Relaxed structures: amorphous Ti60Al40 oxide

A learned potential made each cell by melting and quenching, and DFT then relaxed it at 0 K.

A cell of the glass, with its volume free (Al14O63Ti21), relaxed in r2SCAN+rVV10:
98
Lattice="10.2334 0 0 0 10.2334 0 0 0 10.2334" pbc="T T T"
Ti 1.04 0.016 0.251
Al 2.293 2.687 0.342
O 3.73 3.901 0.29
O 8.543 6.674 0.315
O 0.643 1.936 0.43
O 8.931 3.966 0.464
O 3.935 8.778 0.836
Ti 9.963 5.513 0.903
O 5.922 7.481 0.963
O 8.193 1.74 1.091
O 6.339 4.932 1.063
Ti 5.123 1.495 1.183
O 1.444 4.454 1.248
O 2.975 6.57 1.251
Ti 7.982 10.09 1.33
O 6.037 10.172 1.453
O 3.324 1.608 1.734
Ti 7.5 3.606 1.693
Ti 7.426 6.859 1.939
O 1.451 9.81 1.91
O 0.43 6.61 2.179
O 8.263 8.405 2.22
Ti 4.53 7.591 2.281
O 6.023 2.371 2.504
O 8.434 5.313 2.483
Ti 1.941 5.816 2.736
O 7.973 0.391 3.172
Ti 2.313 0.599 3.203
O 6.21 6.93 3.413
O 4.114 8.997 3.376
O 0.925 1.686 3.517
O 7.987 3.274 3.534
O 2.772 4.318 3.643
O 3.698 6.568 3.679
Al 7.156 1.784 3.903
O 0.333 4.5 4.026
Al 8.823 4.69 4.233
O 3.166 1.854 4.526
Ti 1.455 3.159 4.534
O 1.541 6.862 4.526
Al 8.5 9.826 4.615
O 2.072 9.61 4.669
O 8.686 6.455 4.86
Ti 3.327 8.233 4.919
O 5.818 1.146 4.98
Al 7 7.086 4.989
Ti 3.688 5.126 5.115
O 9.889 8.916 5.057
O 5.102 3.956 5.242
O 7.158 8.83 5.217
O 8.327 1.234 5.397
Ti 0.137 7.097 5.532
Ti 4.489 2.287 5.613
O 8.367 4.108 5.925
O 4.447 9.126 6.02
Al 6.002 9.889 6.01
O 0.416 2.767 6.091
O 2.549 4.017 6.122
O 6.233 6.191 6.259
O 3.67 6.605 6.254
Ti 0.884 9.896 6.317
Ti 8.819 2.43 6.784
O 1.216 8.208 6.904
O 2.25 0.633 6.964
Al 6.917 4.712 7.043
O 0.445 5.9 7.07
O 9.774 0.304 7.34
O 6.886 2.913 7.259
O 4.634 1.66 7.365
Ti 0.965 4.089 7.466
O 6.808 10.193 7.537
Al 4.738 6.445 7.728
Ti 3.491 0.373 8.242
O 7.97 5.517 8.233
O 9.097 8.082 8.171
O 9.77 3.211 8.305
O 5.408 4.845 8.266
Al 0.538 7.352 8.394
Ti 6.358 1.629 8.458
Al 8.545 9.875 8.529
O 5.918 7.519 8.593
O 3.872 8.862 8.643
O 8.201 1.472 8.797
O 1.956 3.783 8.932
O 3.365 6.373 8.997
Ti 7.73 7.059 8.956
O 5.075 0.594 9.546
O 1.391 8.568 9.527
O 2.536 1.034 9.612
O 0.782 6.068 9.647
O 7.362 9.196 9.823
Al 2.95 7.846 9.93
Ti 5.475 8.954 9.9
Al 9.3 2.388 9.968
Al 5.336 4.312 9.957
O 6.093 2.699 10.076
Al 2.457 5.206 10.059
O 9.501 10.014 10.213

A cell of the glass, with its volume free (Al14O63Ti21), relaxed in r2SCAN+rVV10:
98
Lattice="10.2834 0 0 0 10.2834 0 0 0 10.2834" pbc="T T T"
Ti 2.124 4.415 0.075
Ti 10.102 2.289 0.259
Ti 9.539 5.567 0.346
O 7.813 5.083 0.488
Ti 5.304 6.955 0.583
Al 8.802 8.324 0.84
O 0.129 3.994 0.986
O 4.311 8.325 1.037
Ti 7.316 0.457 1.203
O 7.019 7.498 1.172
Ti 1.578 10.254 1.219
O 0.359 8.815 1.34
O 8.482 1.892 1.507
O 4.19 1.994 1.69
Ti 4.605 3.908 1.75
O 9.345 6.788 1.823
O 0.86 1.562 1.89
O 2.772 4.598 1.865
O 5.433 5.728 1.983
O 6.324 3.238 2.073
O 8.286 9.458 2.294
O 5.888 0.165 2.448
Ti 7.332 6.137 2.534
Al 3.399 8.296 2.515
O 2.171 7.075 2.555
O 2.554 9.809 2.574
Al 0.461 7.608 2.707
Al 7.944 2.948 2.911
O 8.433 4.695 3.067
Ti 5.3 1.879 3.258
Al 2.194 5.43 3.389
Ti 0.902 2.101 3.721
O 4.352 3.495 3.672
O 9.491 2.719 3.938
O 0.492 6.097 3.908
O 7.637 7.318 3.923
O 1.385 3.869 3.95
O 4.342 8.323 3.976
Al 5.438 9.661 4.036
O 7.01 2.01 4.114
O 10.12 8.515 4.138
Al 8.388 9.16 4.078
Al 9.885 4.509 4.162
O 4.463 0.823 4.515
O 6.219 5.236 4.692
O 3.287 5.814 4.771
O 1.435 0.866 4.854
O 6.895 9.704 4.917
O 9.113 0.25 5.11
Ti 4.513 4.563 5.238
Al 0.43 9.855 5.545
Ti 0.274 7.036 5.63
Al 7.573 1.087 5.675
Ti 7 6.568 5.711
O 1.655 8.325 5.731
O 9.386 5.083 5.754
Ti 3.729 7.965 5.915
O 5.589 7.494 6.049
O 3.365 2.977 6.101
O 9.016 7.686 6.341
Ti 4.105 1.206 6.449
O 5.895 1.562 6.418
O 3.954 9.59 6.57
O 7.972 2.638 6.759
O 0.484 3.103 6.834
Al 9.192 3.842 7.04
O 4.973 4.784 6.971
O 0.678 6.531 7.445
O 3.464 6.937 7.389
O 0.174 9.992 7.431
O 2.393 1.133 7.472
Ti 2.056 3 7.512
O 7.529 6.068 7.452
O 7.613 0.298 7.56
Al 9.196 6.663 7.899
Ti 6.543 1.943 8.184
O 4.605 1.767 8.344
O 2.651 4.6 8.321
Ti 9.028 0.221 8.604
O 9.155 4.806 8.612
Ti 2.203 6.752 8.633
Ti 1.738 10.198 8.645
Ti 4.606 4.818 8.712
O 6.359 3.69 8.81
Al 7.339 5.13 9.012
O 2.012 8.484 9.079
O 8.859 2.005 9.175
O 5.854 6.139 9.267
O 1.411 2.836 9.517
O 9.113 7.258 9.578
O 0.398 0.461 9.858
O 1.083 5.889 10.024
O 3.558 6.025 9.978
O 2.904 0.48 10.144
O 6.153 1.133 10.113
O 8.213 9.705 10.114
Al 4.36 1.59 10.172
O 4.088 3.537 10.178

A cell of the glass, with its volume free (Al14O63Ti21), relaxed in r2SCAN+rVV10:
98
Lattice="10.5127 0 0 0 10.5127 0 0 0 10.5127" pbc="T T T"
Ti 9.893 7.67 0.018
O 8.756 6.143 0.07
O 1.183 4.006 0.241
Ti 6.822 6.381 0.231
Al 2.287 5.566 0.257
Al 7.854 9.875 0.307
Al 5.075 3.503 0.444
O 0.095 1.268 0.536
Ti 3.685 0.184 0.758
O 4.87 1.726 0.833
O 9.009 3.493 0.752
O 3.671 4.478 0.857
O 5.292 7.478 0.922
O 7.904 8.232 0.987
Ti 1.679 2.365 1.108
O 7.665 0.866 1.193
O 0.424 8.161 1.474
O 3.071 8.72 1.645
O 2.104 0.494 1.698
Ti 9.18 2.027 1.838
Ti 0.405 10.052 1.776
O 5.157 10.175 1.87
O 6.055 3.382 2.032
O 2.148 6.043 2.019
O 7.058 6.009 2.176
Ti 6.148 1.476 2.26
Ti 4.784 8.441 2.454
O 2.724 2.811 2.577
O 9.608 0.189 2.691
O 0.302 2.519 2.733
Al 7.666 7.607 2.654
Ti 3.2 4.648 2.789
Ti 1.993 7.768 2.879
Al 6.349 4.736 3.127
O 8.084 2.259 3.278
O 4.699 5.206 3.449
O 6.373 8.46 3.462
O 1.196 9.348 3.518
O 9.021 7.457 3.587
O 3.603 7.719 3.842
O 5.526 1.327 3.905
Ti 1.489 2.504 4.319
O 2.203 4.347 4.407
O 1.048 6.825 4.472
Ti 8.938 1.21 4.654
O 7.056 4.69 4.743
O 7.991 10.241 4.7
O 2.828 1.469 4.929
O 0.254 0.866 5.032
Al 9.93 7.29 4.959
O 4.745 9.634 5.209
Al 1.022 9.809 5.212
Ti 4.595 1.174 5.524
Al 1.873 5.67 5.525
Ti 6.597 9.314 5.463
O 0.416 3.222 5.696
O 5.945 7.289 5.759
Ti 4.127 7.834 5.838
Al 6.865 3.34 5.925
O 10.264 8.75 5.935
O 8.177 2.193 5.954
Al 7.097 5.98 6.034
O 5.226 2.766 6.065
O 3.348 6.307 6.131
O 8.841 6.44 6.201
O 2.376 9.28 6.221
O 6.157 0.398 6.582
O 0.799 5.587 6.908
O 7.559 8.877 6.951
O 6.858 4.657 7.229
Al 9.23 8.934 7.342
Ti 0.645 3.607 7.408
O 3.637 0.968 7.538
Al 9.852 6.154 7.647
O 4.226 8.383 7.713
O 2.363 3.517 7.759
Ti 2.993 9.827 7.882
O 9.215 0.066 7.975
Ti 7.31 0.555 7.989
O 0.166 2.185 8.499
O 9.641 4.614 8.495
O 9.699 7.688 8.516
O 7.257 2.242 8.565
Al 3.388 2.39 8.589
Al 6.412 3.767 8.678
O 1.348 9.989 8.72
O 4.799 3.235 9.144
Ti 0.036 0.585 9.211
O 6.219 7.044 9.176
O 6.864 10.067 9.417
Ti 4.547 7.793 9.537
O 3.288 6.607 9.723
O 3.84 9.633 9.787
O 2.689 1.724 10.124
O 0.645 6.297 10.234
O 6.46 4.61 10.267
Ti 9.948 4.675 10.305
O 9.638 9.66 10.452

A cell of the glass, with its volume free (Al14O63Ti21), relaxed in r2SCAN+rVV10:
98
Lattice="10.3934 0 0 0 10.3934 0 0 0 10.3934" pbc="T T T"
Al 7.997 1.951 0.423
O 1.767 7.639 0.421
O 9.025 3.339 0.528
O 0.485 5.023 0.467
O 4.363 8.434 0.941
Ti 5.175 1.794 1.01
Al 0.304 6.759 1.099
O 0.564 0.45 1.179
O 3.851 5.754 1.198
O 9.614 8.182 1.289
O 4.677 3.339 1.583
Al 3.032 7.321 1.656
Ti 7.617 7.185 1.812
O 7.08 1.638 1.904
Ti 9.842 4.219 1.973
O 9.104 5.85 2.018
O 6.312 6.12 2.174
O 6.624 8.86 2.236
O 4.406 0.563 2.306
Ti 10.309 9.599 2.286
Al 4.971 4.915 2.38
O 1.513 6.513 2.48
Al 4.844 9.176 2.549
O 1.015 4.025 2.959
O 8.757 10.385 3.085
O 3.527 8.141 3.217
Al 8.075 1.642 3.35
O 9.247 2.925 3.286
O 1.067 9.089 3.496
O 6.161 4.111 3.638
O 8.309 7.753 3.661
O 3.778 4.907 3.835
Ti 3.713 1.254 3.948
Ti 1.97 5.469 3.86
Ti 7.38 9.34 3.881
O 2.198 2.134 3.979
O 5.482 9.674 4.217
Ti 0.5 2.988 4.573
Al 2.387 8.57 4.646
O 0.002 1.09 4.883
O 7.49 1.087 4.944
O 8.452 5.315 4.916
Ti 5.183 4.14 5.02
O 3.019 10.33 4.963
O 4.84 2.189 5.077
O 1.916 6.886 5.081
O 0.81 4.769 5.228
Ti 8.37 7.031 5.477
O 7.132 8.542 5.684
Al 5.412 9.029 5.879
Ti 1.493 0.731 5.99
O 9.342 2.986 5.996
O 5.477 5.667 6.024
O 4.037 7.97 6.089
Al 8.965 1.25 6.163
O 9.936 7.469 6.196
O 1.455 9.208 6.215
Al 6.128 1.558 6.326
O 1.466 2.625 6.296
O 6.654 3.422 6.349
Ti 8.241 4.344 6.449
Ti 1.317 5.986 6.701
O 5.261 0.05 6.834
O 2.967 5.404 6.974
O 10.137 0.328 7.156
O 7.882 6.155 7.156
Ti 4.465 6.589 7.187
O 7.622 1.117 7.39
Ti 0.129 8.88 7.438
O 2.539 1.126 7.741
O 5.111 2.27 7.777
O 0.491 4.599 7.92
O 1.267 7.343 8.006
O 5.916 7.606 8.045
Ti 1.777 2.986 8.194
O 8.555 8.806 8.273
Ti 4.162 0.642 8.406
O 8.182 3.901 8.415
Ti 6.296 3.452 8.518
Ti 7.773 7.192 8.714
Al 7.706 10.337 8.692
O 3.658 9.27 8.855
O 5.399 4.87 9.082
O 3.689 6.853 9.104
O 0.907 9.529 9.092
Al 2.253 8.2 9.227
O 0.531 2.264 9.257
O 2.829 3.919 9.277
Ti 9.772 4.482 9.406
O 6.122 10.011 9.435
O 9.115 6.197 9.505
Ti 5.232 8.416 9.686
Al 0.223 0.601 9.861
O 8.781 0.656 9.921
Al 3.822 5.232 9.881
O 6.515 2.391 10.01
O 4.046 1.345 10.081
O 6.911 7.498 10.367

A cell of the glass, with its volume free (Al14O63Ti21), relaxed in r2SCAN+rVV10:
98
Lattice="10.2104 0 0 0 10.2104 0 0 0 10.2104" pbc="T T T"
O 9.886 1.899 0.248
Ti 6.485 7.918 0.232
Ti 7.363 4.542 0.299
O 9.221 5.066 0.349
Ti 0.224 8.104 0.381
O 8.472 8.644 0.383
O 2.188 8.568 0.508
Al 2.974 4.512 0.586
Ti 8.826 0.248 0.662
Al 2.066 0.138 0.812
O 6.952 6.334 0.834
Ti 4.817 2.224 1.037
O 0.301 9.844 1.128
O 3.87 0.416 1.174
O 1.316 4.193 1.211
O 3.327 6.198 1.227
O 6.831 3.183 1.419
Al 0.583 2.642 1.516
O 4.19 3.854 1.82
O 5.534 8.393 1.769
O 1.718 1.457 2.146
Ti 10.123 5.386 2.129
O 10.11 7.241 2.085
O 7.83 0.675 2.182
Al 4.433 6.96 2.31
O 9.488 3.067 2.638
Ti 4.617 9.872 2.744
O 5.229 1.719 2.76
Ti 7.796 2.527 2.944
O 8.498 5.386 3.001
O 5.434 5.775 3.103
O 7.943 8.161 3.312
O 3.827 8.156 3.42
Ti 7.165 6.484 3.522
Ti 4.805 3.745 3.587
O 1.066 5.35 3.565
Al 9.788 8.165 3.724
O 1.276 8.675 3.651
Al 7.69 9.976 3.796
Al 2.178 1.529 3.852
O 3.366 0.219 4.14
O 6.636 3.568 4.079
O 5.921 9.817 4.077
O 3.136 2.95 4.236
O 9.357 9.791 4.347
O 7.758 1.486 4.578
Ti 2.548 8.446 4.801
O 0.863 1.594 5.022
O 4.579 4.558 5.302
Ti 0.861 5.594 5.31
O 6.987 6.453 5.269
O 9.898 7.112 5.268
Al 4.821 0.108 5.468
O 2.492 6.746 5.52
O 5.044 1.865 5.586
Al 6.734 2.519 5.64
O 10.041 4.113 5.7
Al 10.046 0.292 5.808
Al 3.687 3.073 6.042
Al 5.851 5.48 6.124
O 3.653 9.171 6.274
O 1.13 9.305 6.306
O 2.263 4.31 6.442
Ti 0.828 2.878 6.558
O 5.974 9.518 6.607
O 6.705 4.038 6.696
O 8.783 9.313 6.775
O 2.567 1.808 6.984
O 4.81 6.547 7.108
O 9.863 1.506 7.199
O 7.053 1.664 7.214
Ti 9.843 7.735 7.192
Ti 2.973 5.909 7.326
O 0.935 6.226 7.391
O 4.394 3.204 7.724
Ti 7.403 10.109 7.661
Ti 4.856 8.451 7.86
Ti 2.122 9.525 7.911
O 8.879 6.576 8.228
O 2.858 7.777 8.184
Ti 6.213 3.176 8.338
O 0.303 3.612 8.364
O 4.017 10.072 8.463
O 0.439 8.691 8.643
Ti 3.558 1.725 8.661
O 6.622 8.767 8.743
Al 9.32 2.216 8.8
Ti 10.157 5.385 8.913
O 7.981 3.38 9.09
O 3.031 5.353 9.085
O 8.259 0.692 9.187
O 1.907 0.674 9.266
O 5.465 1.78 9.538
O 5.873 4.582 9.47
O 4.775 7.591 9.656
Al 2.959 7.123 9.935
O 1.023 6.502 9.991
O 3.215 2.775 10.161

A cell of the glass, with its volume free (Al14O63Ti21), relaxed in r2SCAN+rVV10:
98
Lattice="10.2032 0 0 0 10.2032 0 0 0 10.2032" pbc="T T T"
O 5.631 5.771 0.073
O 6.588 8.649 0.127
Al 4.962 9.44 0.119
Ti 6.807 2.241 0.229
O 1.329 9.478 0.235
O 2.914 2.288 0.642
Ti 7.665 5.491 0.676
O 2.836 7.587 0.933
O 5.368 3.202 1.05
Al 2.288 5.868 0.95
O 8.521 2.042 1.101
Al 9.884 3.239 1.162
O 9.252 4.899 1.388
O 3.853 9.944 1.433
O 8.341 7.168 1.475
Al 5.159 4.865 1.588
Ti 4.339 1.628 1.686
O 6.26 1.105 1.839
Al 7.296 8.533 1.786
Ti 2.099 9.064 1.889
O 3.584 5.28 2.155
O 6.712 5.139 2.373
O 0.69 2.817 2.504
O 1.256 5.828 2.476
O 8.292 9.756 2.501
O 5.827 8.012 2.553
O 0.393 8.25 2.639
Al 7.785 1.245 2.749
Ti 9.629 6.471 2.712
O 1.708 0.259 3.19
O 3.881 2.221 3.284
O 7.96 2.89 3.503
O 2.863 8.098 3.526
Ti 2.589 5.693 3.815
Ti 4.781 8.049 3.935
Ti 9.59 9.199 3.93
Ti 1.003 2.083 4.049
O 9.084 5.286 3.957
O 8.588 7.678 4.028
O 9.588 0.962 4.066
Ti 7.438 4.517 4.167
O 4.349 9.94 4.269
O 2.277 3.912 4.535
O 6.995 0.882 4.568
O 5.448 4.057 4.56
O 4.25 6.351 4.59
Ti 2.516 9.64 4.691
Ti 4.068 3.019 4.963
Ti 8.35 1.952 5.311
O 6.785 6.056 5.275
O 1.604 6.186 5.312
O 0.828 8.826 5.336
O 2.308 1.269 5.419
Al 5.642 0.207 5.467
O 0.038 2.864 5.468
O 5.82 8.509 5.452
O 8.551 9.341 5.834
O 7.635 3.534 5.941
Al 5.19 5.44 5.94
Ti 7.713 7.558 5.901
O 4.894 1.81 6.098
O 3.746 4.409 6.397
Al 1.964 4.616 6.36
Al 0.746 7.254 6.461
O 3.223 9.316 6.542
O 9.203 6.967 6.648
O 8.792 1.38 7.009
Al 2.407 0.647 7.101
Al 0.069 2.502 7.257
O 4.375 6.607 7.347
Ti 9.591 9.776 7.319
O 5.683 10.137 7.319
Ti 4.827 8.414 7.371
O 1.685 3.244 7.517
O 6.155 4.887 7.546
O 1.092 5.727 7.569
O 6.704 7.754 7.628
O 0.773 0.844 7.663
Al 7.517 3.779 7.803
O 1.007 8.389 7.853
O 9.292 3.876 7.958
Ti 5.115 1.607 8.056
O 3.273 1.322 8.416
O 6.836 2.241 8.437
O 4.463 3.38 8.706
Ti 4.739 5.245 8.719
O 8.79 9.279 8.78
Ti 10.163 5.305 8.944
O 3.966 8.656 9.048
Al 7.694 7.958 9.052
Ti 2.645 3.109 9.293
O 8.486 6.331 9.268
Ti 1.919 8.155 9.45
O 3.063 5.029 9.719
O 5.389 0.903 9.835
O 7.518 3.97 9.86
O 0.723 3.781 9.982
O 0.955 6.559 10.023
